Relaxed crystal structures

SbPO2F6 (P-1), relaxed in r2SCAN+D4:
{"group": "P-1", "cell": {"a": 5.467, "b": 7.282, "c": 7.236, "alpha": 87.67, "beta": 77.23, "gamma": 84.02}, "sites": [["Sb", "2i", 0.0856, 0.2364, 0.2508], ["P", "2i", 0.2725, 0.8039, 0.3298], ["O", "2i", 0.0559, 0.7295, 0.4683], ["O", "2i", 0.2885, 0.0088, 0.3257], ["F", "2i", 0.1102, 0.5512, 0.8014], ["F", "2i", 0.1741, 0.9154, 0.7446], ["F", "2i", 0.2319, 0.1848, -0.0027], ["F", "2i", 0.2624, 0.7386, 0.136], ["F", "2i", 0.3476, 0.369, 0.2814], ["F", "2i", 0.4804, 0.286, 0.6337]]}

P4O8 (C2/c), relaxed in rev-vdW-DF2:
{"group": "C2/c", "cell": {"a": 9.61, "b": 10.232, "c": 6.771, "beta": 97.98}, "sites": [["P", "8f", 0.9613, 0.3161, 0.4562], ["P", "8f", 0.1441, 0.1132, 0.3292], ["O", "8f", 0.7625, 0.5272, 0.3963], ["O", "8f", 0.0965, 0.2062, 0.4966], ["O", "8f", 0.8373, 0.2083, 0.3516], ["O", "4e", 0, 0.3834, 0.25], ["O", "4e", 0, 0.0342, 0.25]]}

P4O9 (R-3m), relaxed in r2SCAN+D4:
{"group": "R-3m", "cell": {"a": 9.796, "c": 12.229}, "sites": [["P", "6c", 0, 0, 0.1486], ["P", "18h", 0.0959, 0.9041, 0.6544], ["O", "18h", 0.0847, 0.9153, 0.3839], ["O", "18h", 0.086, 0.914, 0.7821], ["O", "18h", 0.1591, 0.8409, 0.0579]]}

P2O2F4 (P1), relaxed in r2SCAN+D4:
{"group": "P1", "cell": {"a": 6.879, "b": 5.493, "c": 4.768, "alpha": 53.84, "beta": 57.73, "gamma": 80.9}, "sites": [["P", "1a", 0, 0, 0], ["P", "1a", 0.4481, 0.1386, 0.873], ["O", "1a", 0.2391, 0.9198, 0.0282], ["O", "1a", 0.587, -0.0113, 1.0499], ["F", "1a", 0.8189, 0.7304, 0.4707], ["F", "1a", 0.032, 0.8222, 0.8188], ["F", "1a", 0.3354, 0.3783, -0.0565], ["F", "1a", 0.588, 0.3363, 0.3966]]}
